Relaxed crystal structures

Mg2Cd3In6 (P-1), relaxed in r2SCAN:
{"group": "P-1", "cell": {"a": 4.54, "b": 5.625, "c": 11.546, "alpha": 78.44, "beta": 79.41, "gamma": 65.78}, "sites": [["Mg", "2i", 0.2713, 0.3697, 0.0923], ["Cd", "1a", 0, 0, 0], ["Cd", "2i", 0.3618, 0.8217, 0.4565], ["In", "2i", 0.0899, 0.4637, 0.3633], ["In", "2i", 0.182, 0.8992, 0.7298], ["In", "2i", 0.4533, 0.2585, 0.8289]]}

In32B (Pm-3m), no spin, relaxed in r2SCAN:
{"group": "Pm-3m", "cell": {"a": 9.473}, "sites": [["B", "1a", 0, 0, 0], ["In", "6e", 0.2616, 0, 0], ["In", "8g", 0.2526, 0.2526, 0.2526], ["In", "12h", 0.2517, 0.5, 0], ["In", "6f", 0.2514, 0.5, 0.5]]}

In32C (Pm-3m), no spin, relaxed in r2SCAN:
{"group": "Pm-3m", "cell": {"a": 9.461}, "sites": [["C", "1a", 0, 0, 0], ["In", "6e", 0.2564, 0, 0], ["In", "8g", 0.2508, 0.2508, 0.2508], ["In", "12h", 0.2514, 0.5, 0], ["In", "6f", 0.2515, 0.5, 0.5]]}
